Relaxed point defects in Cd2GeO4 (Pnma)

Each is one defect in a periodic cell, named by the atoms that it adds and removes. Nearby atoms may have rearranged, and its site needn't be the most stable one. Unless it was free, the lattice is the bulk crystal's, which may come from another functional.

In in place of one Cd atom (Cd31Ge16InO64, charge +1), relaxed in r2SCAN:
112
Lattice="0 -6.5958 -10.44 0 6.5958 -10.44 11.1795 -6.5958 0" pbc="T T T"
Cd 5.576 -3.29 -18.26
Cd 2.445 -1.658 -18.346
Cd 8.712 -4.947 -18.219
O 0.536 -1.629 -17.17
O 9.321 -6.836 -17.111
O 6.644 -4.95 -17.077
O 3.697 -2.98 -16.814
O 6.101 -1.615 -16.762
O 1.212 1.649 -16.835
O 3.736 -0.13 -16.745
Ge 4.473 -1.599 -15.996
Cd 11.154 -6.591 -15.675
Cd 3.128 -4.948 -15.735
Cd 11.154 -3.302 -15.673
Cd 8.037 -1.641 -15.602
Ge 6.683 -4.949 -15.32
O 5.039 -4.946 -14.576
O 10.102 -8.237 -14.467
O 7.438 -6.351 -14.513
O 7.439 -3.545 -14.514
O 1.954 0.301 -14.276
O 1.952 2.996 -14.276
O 10.683 -4.949 -14.163
O 1.848 -3.548 -14.216
O 4.507 -1.625 -14.243
Ge 1.092 -4.949 -13.403
Ge 1.133 1.648 -13.407
Cd 5.586 -6.595 -13.055
Cd 5.592 -3.296 -13.055
Cd 2.464 -1.666 -13.112
Cd 8.722 -4.947 -13.002
Cd 5.59 0.001 -13.024
Ge 10.08 -8.243 -12.709
Ge 10.08 -1.649 -12.708
O 0.546 -1.632 -11.97
O 0.546 4.93 -11.969
O 9.335 -9.647 -11.895
O 9.332 -6.836 -11.902
O 6.672 -4.948 -11.864
O 9.331 -3.057 -11.903
O 9.336 -0.246 -11.893
O 6.659 1.649 -11.841
O 1.097 1.649 -11.663
O 3.733 -6.843 -11.606
O 1.072 -4.947 -11.644
O 3.735 -3.053 -11.608
O 3.73 -0.253 -11.598
O 3.734 3.549 -11.597
O 6.124 -8.235 -11.527
O 6.124 -1.657 -11.528
Ge 4.483 -8.239 -10.782
Ge 4.482 -1.656 -10.783
Cd 3.144 -4.947 -10.521
Cd 3.138 1.649 -10.497
Cd 8.054 -8.25 -10.382
Cd 0.012 -6.594 -10.437
Cd 11.17 -6.593 -10.445
Cd 0.012 -3.298 -10.438
Cd 11.17 -3.3 -10.445
Cd 8.053 -1.645 -10.382
Ge 6.708 -4.947 -10.108
Ge 6.683 1.648 -10.08
O 5.066 -4.949 -9.355
O 7.436 -10.138 -9.276
O 7.462 -6.347 -9.292
O 7.458 -3.547 -9.291
O 7.438 0.244 -9.276
O 5.045 1.648 -9.325
O 10.109 -8.254 -9.241
O 10.109 -1.639 -9.243
O 4.499 -8.235 -9.022
O 1.885 -6.351 -8.988
O 1.886 -3.541 -8.988
O 4.499 -1.661 -9.024
O 1.848 0.248 -9.003
O 1.848 3.05 -9.003
O 10.681 -11.541 -8.879
O 10.638 -4.947 -8.935
Ge 1.153 -4.945 -8.173
Ge 1.099 1.649 -8.188
Cd 5.612 -6.598 -7.859
Cd 5.607 -3.302 -7.858
Cd 2.444 -1.64 -7.906
Cd 8.722 -4.946 -7.769
Cd 5.577 -0.013 -7.822
Ge 10.073 -8.252 -7.485
Ge 10.074 -1.642 -7.487
O 9.321 -9.655 -6.67
O 9.322 -6.85 -6.672
O 9.323 -3.044 -6.673
O 0.535 -1.67 -6.73
O 6.653 -4.949 -6.632
O 3.697 -0.321 -6.375
O 1.089 1.648 -6.431
O 3.739 -3.172 -6.305
O 6.101 -1.687 -6.323
Ge 4.474 -1.701 -5.557
In 3.125 -4.948 -5.238
Cd 8.037 -1.657 -5.163
Cd 0.002 0 -5.228
Cd 0.001 3.298 -5.228
Ge 6.656 -4.949 -4.879
O 4.979 -4.948 -4.156
O 7.393 -6.345 -4.055
O 7.391 -3.549 -4.057
O 10.102 -8.251 -4.026
O 4.506 -1.672 -3.804
O 1.849 0.247 -3.776
O 10.632 -4.948 -3.717
Cd 2.464 -1.636 -2.671
Cd 8.715 -4.947 -2.55
Cd 5.597 -3.294 -2.586
